Relaxed structures from a DFT study of the reaction Si-H* + SiH4 → Si-SiH3* + H2 (ligand exchange on a hydrogen-ended surface) on Si(100)-(2×1), with one H on each dimer atom

They can include metastable forms, forms that only their symmetry keeps from distorting, and reference structures, such as a clean host or a free molecule. Many lattices were held, and may come from another functional. Learned potentials proposed many of the starting structures, and made any amorphous part.

A slab (28 H and 57 Si atoms), relaxed in r2SCAN+rVV10 with the first 32 atoms held:
85
Lattice="10.8715 0 0 0 10.8715 0 0 0 30" pbc="T T F"
H 0.806 0.806 6.005
H 6.239 0.804 6
H 1.912 1.912 6.005
H 7.35 1.914 6
H 3.524 3.524 6.005
H 8.957 3.522 6
H 4.63 4.63 6.005
H 10.068 4.632 6
H 0.804 6.239 6
H 6.242 6.242 6.005
H 7.348 7.348 6.005
H 1.914 7.35 6
H 3.522 8.957 6
H 8.959 8.959 6.005
H 4.632 10.068 6
H 10.066 10.066 6.005
Si 0 0 6.928
Si 5.436 0 6.928
Si 2.718 2.718 6.928
Si 8.154 2.718 6.928
Si 0 5.436 6.928
Si 5.436 5.436 6.928
Si 2.718 8.154 6.928
Si 8.154 8.154 6.928
Si 4.077 1.359 8.287
Si 9.513 1.359 8.287
Si 1.359 4.077 8.287
Si 6.795 4.077 8.287
Si 4.077 6.795 8.287
Si 9.513 6.795 8.287
Si 1.359 9.513 8.287
Si 6.795 9.513 8.287
Si 8.13 0.024 9.642
Si 5.46 2.694 9.642
Si 10.848 2.741 9.642
Si 8.177 5.411 9.642
Si 2.695 5.458 9.642
Si 0.023 8.131 9.642
Si 5.413 8.177 9.641
Si 2.741 10.848 9.642
Si 1.358 1.359 10.914
Si 4.077 4.076 10.915
Si 6.796 6.794 10.914
Si 9.512 9.513 10.914
Si 6.796 1.36 11.084
Si 9.51 4.072 11.082
Si 1.359 6.795 11.081
Si 4.078 9.513 11.08
Si 10.869 0.002 12.229
Si 2.718 2.717 12.228
Si 5.438 5.434 12.228
Si 8.154 8.153 12.227
Si 5.437 0.001 12.482
Si 8.153 2.716 12.491
Si 10.87 5.432 12.476
Si 2.72 8.155 12.478
Si 9.59 1.279 13.731
Si 3.999 1.435 13.721
Si 1.432 3.999 13.716
Si 6.716 4.154 13.728
Si 4.154 6.72 13.715
Si 9.436 6.867 13.714
Si 6.872 9.434 13.72
Si 1.284 9.589 13.714
Si 2.211 0.504 14.937
Si 0.512 2.209 14.94
Si 4.915 3.234 14.933
Si 3.217 4.936 14.93
Si 7.647 5.947 14.938
Si 5.941 7.647 14.937
Si 10.372 8.65 14.93
Si 8.671 10.347 14.935
H 2.586 0.125 16.331
H 0.149 2.589 16.336
H 8.068 2.584 16.272
H 5.261 2.869 16.338
H 2.845 5.309 16.327
H 8.03 5.585 16.333
H 5.565 8.023 16.332
H 10.748 8.276 16.325
H 8.305 10.689 16.34
Si 7.829 2.421 17.726
H 6.775 1.405 17.948
H 7.395 3.719 18.292
H 9.087 1.983 18.378

A slab (28 H and 57 Si atoms), relaxed in r2SCAN+rVV10 with the first 32 atoms held:
85
Lattice="10.8715 0 0 0 10.8715 0 0 0 30" pbc="T T F"
H 0.806 0.806 6.005
H 6.239 0.804 6
H 1.912 1.912 6.005
H 7.35 1.914 6
H 3.524 3.524 6.005
H 8.957 3.522 6
H 4.63 4.63 6.005
H 10.068 4.632 6
H 0.804 6.239 6
H 6.242 6.242 6.005
H 7.348 7.348 6.005
H 1.914 7.35 6
H 3.522 8.957 6
H 8.959 8.959 6.005
H 4.632 10.068 6
H 10.066 10.066 6.005
Si 0 0 6.928
Si 5.436 0 6.928
Si 2.718 2.718 6.928
Si 8.154 2.718 6.928
Si 0 5.436 6.928
Si 5.436 5.436 6.928
Si 2.718 8.154 6.928
Si 8.154 8.154 6.928
Si 4.077 1.359 8.287
Si 9.513 1.359 8.287
Si 1.359 4.077 8.287
Si 6.795 4.077 8.287
Si 4.077 6.795 8.287
Si 9.513 6.795 8.287
Si 1.359 9.513 8.287
Si 6.795 9.513 8.287
Si 8.13 0.023 9.642
Si 5.458 2.694 9.642
Si 10.848 2.742 9.642
Si 8.177 5.413 9.642
Si 2.694 5.459 9.642
Si 0.023 8.13 9.641
Si 5.413 8.177 9.643
Si 2.744 10.848 9.64
Si 1.365 1.361 10.909
Si 4.076 4.076 10.915
Si 6.796 6.795 10.916
Si 9.511 9.511 10.914
Si 6.794 1.359 11.082
Si 9.511 4.077 11.082
Si 1.359 6.795 11.082
Si 4.077 9.513 11.083
Si 0.007 -0.001 12.216
Si 2.717 2.719 12.231
Si 5.436 5.434 12.227
Si 8.152 8.155 12.232
Si 5.435 0.001 12.485
Si 8.153 2.717 12.483
Si 10.869 5.437 12.482
Si 2.718 8.154 12.482
Si 9.595 1.273 13.702
Si 3.999 1.437 13.724
Si 1.431 4 13.722
Si 6.716 4.152 13.722
Si 4.155 6.717 13.717
Si 9.433 6.872 13.724
Si 6.872 9.437 13.726
Si 1.28 9.593 13.717
Si 2.207 0.508 14.939
Si 0.5 2.206 14.935
Si 4.924 3.23 14.941
Si 3.221 4.931 14.936
Si 7.643 5.94 14.94
Si 5.941 7.644 14.941
Si 10.362 8.667 14.936
Si 8.66 10.375 14.948
H 2.579 0.128 16.334
H 0.113 2.576 16.329
H 5.294 2.861 16.339
H 2.847 5.311 16.331
H 8.021 5.558 16.332
H 5.559 8.015 16.335
H 10.752 8.293 16.327
H 7.688 1.703 16.97
Si 8.111 0.281 17.084
H 7.004 10.372 17.694
H 8.683 7.801 17.889
H 9.296 0.212 17.978
H 8.261 8.045 18.453

A slab (28 H and 57 Si atoms), relaxed in r2SCAN+rVV10 with the first 32 atoms held:
85
Lattice="10.8715 0 0 0 10.8715 0 0 0 30" pbc="T T F"
H 0.806 0.806 6.005
H 6.239 0.804 6
H 1.912 1.912 6.005
H 7.35 1.914 6
H 3.524 3.524 6.005
H 8.957 3.522 6
H 4.63 4.63 6.005
H 10.068 4.632 6
H 0.804 6.239 6
H 6.242 6.242 6.005
H 7.348 7.348 6.005
H 1.914 7.35 6
H 3.522 8.957 6
H 8.959 8.959 6.005
H 4.632 10.068 6
H 10.066 10.066 6.005
Si 0 0 6.928
Si 5.436 0 6.928
Si 2.718 2.718 6.928
Si 8.154 2.718 6.928
Si 0 5.436 6.928
Si 5.436 5.436 6.928
Si 2.718 8.154 6.928
Si 8.154 8.154 6.928
Si 4.077 1.359 8.287
Si 9.513 1.359 8.287
Si 1.359 4.077 8.287
Si 6.795 4.077 8.287
Si 4.077 6.795 8.287
Si 9.513 6.795 8.287
Si 1.359 9.513 8.287
Si 6.795 9.513 8.287
Si 8.129 0.023 9.642
Si 5.459 2.694 9.642
Si 10.849 2.741 9.641
Si 8.177 5.413 9.641
Si 2.695 5.458 9.642
Si 0.023 8.13 9.642
Si 5.413 8.178 9.642
Si 2.742 10.849 9.641
Si 1.361 1.36 10.914
Si 4.076 4.074 10.915
Si 6.796 6.796 10.914
Si 9.51 9.511 10.915
Si 6.794 1.358 11.084
Si 9.51 4.074 11.081
Si 1.359 6.794 11.081
Si 4.079 9.515 11.082
Si 0 0 12.223
Si 2.719 2.715 12.233
Si 5.436 5.435 12.224
Si 8.151 8.154 12.233
Si 5.436 0 12.49
Si 8.152 2.715 12.484
Si 10.869 5.433 12.478
Si 2.72 8.155 12.478
Si 9.591 1.279 13.718
Si 3.999 1.435 13.731
Si 1.431 3.999 13.718
Si 6.715 4.154 13.719
Si 4.154 6.719 13.713
Si 9.435 6.867 13.718
Si 6.871 9.435 13.73
Si 1.283 9.59 13.713
Si 2.203 0.505 14.939
Si 0.504 2.21 14.938
Si 4.918 3.24 14.934
Si 3.217 4.937 14.93
Si 7.646 5.939 14.937
Si 5.942 7.639 14.939
Si 10.373 8.652 14.93
Si 8.676 10.354 14.934
H 2.566 0.12 16.334
H 5.556 0.114 16.269
H 0.125 2.586 16.332
H 5.289 2.897 16.338
H 2.844 5.315 16.326
H 8.022 5.561 16.332
H 5.558 8.002 16.334
H 10.751 8.28 16.325
H 8.333 10.724 16.338
Si 5.747 0.321 17.726
H 6.795 1.342 17.951
H 4.47 0.779 18.323
H 6.159 9.912 18.349

A slab (28 H and 57 Si atoms), relaxed in r2SCAN+rVV10 with the first 32 atoms held:
85
Lattice="10.8715 0 0 0 10.8715 0 0 0 30" pbc="T T F"
H 0.806 0.806 6.005
H 6.239 0.804 6
H 1.912 1.912 6.005
H 7.35 1.914 6
H 3.524 3.524 6.005
H 8.957 3.522 6
H 4.63 4.63 6.005
H 10.068 4.632 6
H 0.804 6.239 6
H 6.242 6.242 6.005
H 7.348 7.348 6.005
H 1.914 7.35 6
H 3.522 8.957 6
H 8.959 8.959 6.005
H 4.632 10.068 6
H 10.066 10.066 6.005
Si 0 0 6.928
Si 5.436 0 6.928
Si 2.718 2.718 6.928
Si 8.154 2.718 6.928
Si 0 5.436 6.928
Si 5.436 5.436 6.928
Si 2.718 8.154 6.928
Si 8.154 8.154 6.928
Si 4.077 1.359 8.287
Si 9.513 1.359 8.287
Si 1.359 4.077 8.287
Si 6.795 4.077 8.287
Si 4.077 6.795 8.287
Si 9.513 6.795 8.287
Si 1.359 9.513 8.287
Si 6.795 9.513 8.287
Si 8.131 0.023 9.642
Si 5.46 2.695 9.641
Si 10.848 2.741 9.642
Si 8.177 5.411 9.641
Si 2.694 5.46 9.642
Si 0.023 8.132 9.642
Si 5.412 8.177 9.642
Si 2.739 10.849 9.642
Si 1.358 1.359 10.917
Si 4.077 4.077 10.912
Si 6.794 6.794 10.911
Si 9.513 9.514 10.917
Si 6.796 1.36 11.082
Si 9.512 4.075 11.082
Si 1.359 6.797 11.082
Si 4.074 9.512 11.082
Si 10.87 0.002 12.235
Si 2.72 2.718 12.226
Si 5.436 5.435 12.226
Si 8.153 8.151 12.225
Si 5.435 0 12.478
Si 8.154 2.717 12.486
Si 0 5.436 12.479
Si 2.716 8.155 12.486
Si 9.59 1.284 13.731
Si 4 1.436 13.718
Si 1.438 4.001 13.715
Si 6.717 4.155 13.719
Si 4.155 6.716 13.719
Si 9.435 6.87 13.718
Si 6.869 9.433 13.712
Si 1.28 9.592 13.729
Si 2.214 0.511 14.942
Si 0.513 2.217 14.941
Si 4.928 3.225 14.937
Si 3.226 4.927 14.936
Si 7.646 5.943 14.937
Si 5.944 7.646 14.935
Si 10.361 8.657 14.942
Si 8.656 10.357 14.933
H 2.604 0.139 16.333
H 0.146 2.62 16.33
H 5.305 2.848 16.331
H 2.847 5.304 16.33
H 8.024 5.567 16.331
H 5.568 8.026 16.329
H 10.731 8.267 16.334
H 8.248 10.725 16.321
H 0.047 0.025 17.401
H 9.227 1.43 18.411
Si 10.125 0.274 18.628
H 9.324 9.94 18.944
H 0.176 0.567 19.751

A slab (28 H and 57 Si atoms), relaxed in r2SCAN+rVV10 with the first 32 atoms held:
85
Lattice="10.8715 0 0 0 10.8715 0 0 0 30" pbc="T T F"
H 0.806 0.806 6.005
H 6.239 0.804 6
H 1.912 1.912 6.005
H 7.35 1.914 6
H 3.524 3.524 6.005
H 8.957 3.522 6
H 4.63 4.63 6.005
H 10.068 4.632 6
H 0.804 6.239 6
H 6.242 6.242 6.005
H 7.348 7.348 6.005
H 1.914 7.35 6
H 3.522 8.957 6
H 8.959 8.959 6.005
H 4.632 10.068 6
H 10.066 10.066 6.005
Si 0 0 6.928
Si 5.436 0 6.928
Si 2.718 2.718 6.928
Si 8.154 2.718 6.928
Si 0 5.436 6.928
Si 5.436 5.436 6.928
Si 2.718 8.154 6.928
Si 8.154 8.154 6.928
Si 4.077 1.359 8.287
Si 9.513 1.359 8.287
Si 1.359 4.077 8.287
Si 6.795 4.077 8.287
Si 4.077 6.795 8.287
Si 9.513 6.795 8.287
Si 1.359 9.513 8.287
Si 6.795 9.513 8.287
Si 8.13 0.022 9.642
Si 5.459 2.694 9.641
Si 10.848 2.743 9.642
Si 8.177 5.414 9.642
Si 2.693 5.459 9.642
Si 0.022 8.131 9.642
Si 5.413 8.177 9.642
Si 2.742 10.848 9.641
Si 1.361 1.362 10.912
Si 4.075 4.075 10.912
Si 6.796 6.797 10.916
Si 9.511 9.511 10.916
Si 6.795 1.358 11.082
Si 9.513 4.079 11.082
Si 1.358 6.796 11.082
Si 4.078 9.513 11.083
Si 0.002 0.001 12.222
Si 2.718 2.718 12.23
Si 5.435 5.434 12.222
Si 8.153 8.154 12.236
Si 5.437 0 12.484
Si 8.153 2.719 12.48
Si 10.87 5.439 12.485
Si 2.717 8.155 12.481
Si 9.593 1.284 13.713
Si 4 1.436 13.723
Si 1.435 4.001 13.721
Si 6.716 4.155 13.716
Si 4.155 6.716 13.714
Si 9.436 6.873 13.731
Si 6.87 9.436 13.73
Si 1.282 9.594 13.716
Si 2.209 0.508 14.939
Si 0.507 2.211 14.938
Si 4.929 3.228 14.937
Si 3.227 4.93 14.935
Si 7.642 5.939 14.942
Si 5.937 7.641 14.94
Si 10.37 8.667 14.942
Si 8.666 10.371 14.936
H 2.584 0.127 16.333
H 0.126 2.588 16.331
H 5.308 2.857 16.332
H 2.853 5.311 16.33
H 8.012 5.545 16.332
H 5.535 8.009 16.328
H 10.763 8.295 16.332
H 8.296 10.773 16.325
H 8.177 8.077 17.373
Si 8.05 8.835 18.641
H 6.891 9.753 18.555
H 9.292 9.61 18.865
H 7.842 7.885 19.76

A slab (28 H and 57 Si atoms), relaxed in r2SCAN+rVV10 with the first 32 atoms held:
85
Lattice="10.8715 0 0 0 10.8715 0 0 0 30" pbc="T T F"
H 0.806 0.806 6.006
H 6.239 0.804 6
H 1.912 1.912 6.006
H 7.35 1.914 6
H 3.524 3.524 6.006
H 8.957 3.522 6
H 4.63 4.63 6.006
H 10.068 4.632 6
H 0.804 6.239 6
H 6.242 6.242 6.006
H 7.348 7.348 6.006
H 1.914 7.35 6
H 3.522 8.957 6
H 8.959 8.959 6.006
H 4.632 10.068 6
H 10.066 10.066 6.006
Si 0 0 6.928
Si 5.436 0 6.928
Si 2.718 2.718 6.928
Si 8.154 2.718 6.928
Si 0 5.436 6.928
Si 5.436 5.436 6.928
Si 2.718 8.154 6.928
Si 8.154 8.154 6.928
Si 4.077 1.359 8.287
Si 9.513 1.359 8.287
Si 1.359 4.077 8.287
Si 6.795 4.077 8.287
Si 4.077 6.795 8.287
Si 9.513 6.795 8.287
Si 1.359 9.513 8.287
Si 6.795 9.513 8.287
Si 8.13 0.024 9.642
Si 5.459 2.694 9.643
Si 10.849 2.741 9.642
Si 8.177 5.413 9.642
Si 2.695 5.459 9.642
Si 0.023 8.131 9.642
Si 5.413 8.178 9.642
Si 2.743 10.849 9.642
Si 1.361 1.36 10.913
Si 4.076 4.075 10.914
Si 6.796 6.797 10.913
Si 9.51 9.511 10.914
Si 6.794 1.358 11.084
Si 9.51 4.074 11.081
Si 1.359 6.795 11.081
Si 4.08 9.516 11.082
Si 0 0 12.223
Si 2.719 2.716 12.232
Si 5.436 5.436 12.223
Si 8.151 8.155 12.232
Si 5.437 0.001 12.49
Si 8.152 2.716 12.484
Si 10.869 5.434 12.477
Si 2.72 8.156 12.477
Si 9.592 1.28 13.718
Si 3.999 1.437 13.731
Si 1.431 4 13.717
Si 6.716 4.156 13.718
Si 4.155 6.72 13.712
Si 9.436 6.867 13.717
Si 6.872 9.436 13.732
Si 1.284 9.591 13.712
Si 2.204 0.507 14.939
Si 0.505 2.211 14.937
Si 4.918 3.242 14.933
Si 3.217 4.939 14.929
Si 7.646 5.941 14.937
Si 5.942 7.641 14.939
Si 10.375 8.653 14.929
Si 8.677 10.355 14.934
H 2.567 0.122 16.334
H 5.547 0.115 16.281
H 0.126 2.587 16.331
H 5.287 2.9 16.338
H 2.844 5.317 16.324
H 8.022 5.562 16.331
H 5.557 8.002 16.334
H 10.752 8.281 16.325
H 8.335 10.725 16.339
Si 5.759 0.324 17.735
H 6.789 1.366 17.944
H 6.209 9.923 18.348
H 4.484 0.755 18.355

A slab (26 H and 57 Si atoms), relaxed in r2SCAN+rVV10 with the first 32 atoms held:
83
Lattice="10.8715 0 0 0 10.8715 0 0 0 30" pbc="T T F"
H 0.806 0.806 6.005
H 6.239 0.804 6
H 1.912 1.912 6.005
H 7.35 1.914 6
H 3.524 3.524 6.005
H 8.957 3.522 6
H 4.63 4.63 6.005
H 10.068 4.632 6
H 0.804 6.239 6
H 6.242 6.242 6.005
H 7.348 7.348 6.005
H 1.914 7.35 6
H 3.522 8.957 6
H 8.959 8.959 6.005
H 4.632 10.068 6
H 10.066 10.066 6.005
Si 0 0 6.928
Si 5.436 0 6.928
Si 2.718 2.718 6.928
Si 8.154 2.718 6.928
Si 0 5.436 6.928
Si 5.436 5.436 6.928
Si 2.718 8.154 6.928
Si 8.154 8.154 6.928
Si 4.077 1.359 8.287
Si 9.513 1.359 8.287
Si 1.359 4.077 8.287
Si 6.795 4.077 8.287
Si 4.077 6.795 8.287
Si 9.513 6.795 8.287
Si 1.359 9.513 8.287
Si 6.795 9.513 8.287
Si 8.129 0.024 9.642
Si 5.458 2.695 9.642
Si 10.848 2.74 9.642
Si 8.177 5.411 9.641
Si 2.695 5.459 9.642
Si 0.022 8.131 9.642
Si 5.412 8.177 9.642
Si 2.743 10.848 9.641
Si 1.362 1.36 10.913
Si 4.076 4.076 10.915
Si 6.794 6.793 10.913
Si 9.512 9.512 10.915
Si 6.795 1.36 11.083
Si 9.51 4.075 11.083
Si 1.359 6.795 11.081
Si 4.077 9.513 11.082
Si 0.003 0 12.225
Si 2.717 2.717 12.231
Si 5.436 5.434 12.228
Si 8.152 8.152 12.226
Si 5.436 0.001 12.484
Si 8.151 2.718 12.487
Si 10.87 5.436 12.479
Si 2.717 8.156 12.482
Si 9.592 1.279 13.716
Si 3.999 1.437 13.724
Si 1.433 4.001 13.719
Si 6.715 4.154 13.727
Si 4.154 6.718 13.716
Si 9.432 6.87 13.718
Si 6.874 9.435 13.717
Si 1.283 9.593 13.72
Si 2.21 0.508 14.941
Si 0.506 2.211 14.938
Si 4.92 3.233 14.941
Si 3.22 4.934 14.934
Si 7.644 5.945 14.94
Si 5.94 7.648 14.937
Si 10.363 8.66 14.931
Si 8.662 10.366 14.946
H 2.587 0.129 16.334
H 0.127 2.589 16.332
H 5.285 2.866 16.34
H 2.843 5.312 16.328
H 8.023 5.575 16.335
H 5.556 8.023 16.329
H 10.742 8.28 16.324
Si 8.068 0.097 17.119
H 7.08 1.206 17.07
H 7.463 9.813 17.827
H 9.26 0.553 17.879
